Relaxed surfaces of Na2S (Pnma)

Miller indices refer to the conventional cell with roughly a = 7.1 Å, b = 4.3 Å, c = 8.3 Å. A slab's termination, or an adsorbate's site, needn't be the most stable one. Unless it was free, the lattice is the bulk crystal's, which may come from another functional.

A (100) slab (16 Na and 8 S atoms), relaxed in r2SCAN:
24
Lattice="4.2897 0 0 0 8.327 0 0 0 28.6831" pbc="T T F"
Na 1.072 6.837 7.864
Na 1.072 3.495 8.171
S 3.217 5.232 8.797
S 1.072 0.987 9.147
Na 3.217 7.87 9.813
Na 3.217 2.741 10.499
Na 1.072 5.612 11.003
Na 1.072 0.63 11.876
S 1.072 3.262 12.568
S 3.217 7.366 12.567
Na 3.217 4.752 13.325
Na 3.217 1.427 14.166
Na 1.072 6.9 14.517
Na 1.072 3.575 15.358
S 1.072 0.961 16.117
S 3.217 5.065 16.115
Na 3.217 7.697 16.807
Na 3.217 2.715 17.68
Na 1.072 5.586 18.184
Na 1.072 0.457 18.87
S 3.217 7.34 19.536
S 1.072 3.095 19.886
Na 3.217 4.832 20.512
Na 3.217 1.491 20.819

A (011) slab (24 Na and 12 S atoms), relaxed in r2SCAN:
36
Lattice="7.0966 0 0 0 9.367 0 0 0 25.6414" pbc="T T F"
Na 4.125 3.864 7.83
Na 6.52 8.548 7.83
Na 2.425 1.207 8.36
Na 1.123 5.891 8.36
S 5.165 1.394 8.59
S 5.479 6.078 8.59
S 1.947 3.606 9.496
S 1.601 8.289 9.496
Na 6.34 3.651 9.624
Na 4.305 8.335 9.624
Na 7.058 0.759 10.75
Na 3.587 5.443 10.75
Na 3.76 2.003 11.166
Na 6.885 6.687 11.166
Na 1.111 3.8 12.101
Na 2.437 8.483 12.101
S 5.449 4.001 12.315
S 5.196 8.684 12.315
S 1.648 1.437 13.326
S 1.9 6.121 13.326
Na 5.985 1.638 13.54
Na 4.66 6.322 13.54
Na 3.337 3.435 14.475
Na 0.212 8.118 14.475
Na 0.039 4.679 14.892
Na 3.51 9.362 14.892
Na 0.757 1.786 16.017
Na 2.792 6.47 16.017
S 5.149 1.832 16.145
S 5.496 6.516 16.145
S 1.931 4.044 17.051
S 1.617 8.727 17.051
Na 4.671 4.231 17.281
Na 5.974 8.914 17.281
Na 2.972 1.574 17.811
Na 0.576 6.257 17.811

A (001) slab (16 Na and 8 S atoms), relaxed in r2SCAN:
24
Lattice="4.2897 0 0 0 7.0966 0 0 0 30.1225" pbc="T T F"
Na 1.072 3.28 7.595
S 3.217 1.797 8.061
Na 3.217 6.213 8.186
Na 1.072 0.979 9.486
S 1.072 5.311 9.636
Na 3.217 3.422 10.255
Na 3.217 7.042 11.608
S 1.072 1.824 12.101
Na 1.072 4.626 12.324
Na 3.217 2.559 13.617
S 3.217 5.336 13.882
Na 1.072 0.187 14.407
Na 1.072 3.735 15.715
S 3.217 1.787 16.241
Na 3.217 6.108 16.505
Na 1.072 1.078 17.798
S 1.072 5.372 18.022
Na 3.217 3.493 18.514
Na 3.217 6.97 19.868
S 1.072 1.763 20.486
Na 1.072 4.527 20.637
Na 3.217 2.665 21.937
S 3.217 5.346 22.062
Na 1.072 6.829 22.528

A (210) slab (32 Na and 16 S atoms), relaxed in r2SCAN:
48
Lattice="8.327 0 0 0 11.1341 0 0 0 24.4291" pbc="T T F"
S 1.036 0.28 7.557
S 3.128 5.847 7.557
Na 2.696 3.054 7.687
Na 1.468 8.622 7.687
Na 7.671 2.213 8.036
Na 0.582 5.544 7.985
Na 4.82 7.781 8.036
Na 3.582 11.111 7.985
Na 5.343 4.824 8.816
Na 7.148 10.391 8.816
S 5.121 2 8.855
S 7.37 7.567 8.855
S 0.809 3.61 9.992
S 3.354 9.177 9.992
Na 1.4 0.786 10.3
Na 2.764 6.353 10.3
Na 3.468 3.184 10.749
Na 0.696 8.751 10.749
Na 4.767 0.167 10.933
Na 7.724 5.734 10.933
Na 6.892 2.563 11.286
Na 5.599 8.13 11.286
S 5.118 5.237 11.615
S 7.372 10.804 11.615
S 3.209 1.374 12.814
S 0.955 6.941 12.814
Na 1.435 4.048 13.143
Na 2.728 9.615 13.143
Na 0.603 0.877 13.496
Na 3.56 6.444 13.496
Na 4.859 3.427 13.68
Na 7.631 8.994 13.68
Na 5.563 0.258 14.13
Na 6.927 5.825 14.13
S 7.518 3.001 14.437
S 4.973 8.568 14.437
Na 2.984 1.787 15.613
S 3.206 4.611 15.574
Na 1.179 7.354 15.613
S 0.957 10.178 15.574
Na 7.745 1.067 16.444
Na 0.656 4.397 16.394
Na 4.745 6.634 16.444
Na 3.507 9.965 16.394
Na 5.632 3.556 16.742
Na 6.859 9.124 16.742
S 5.199 0.764 16.872
S 7.291 6.331 16.872
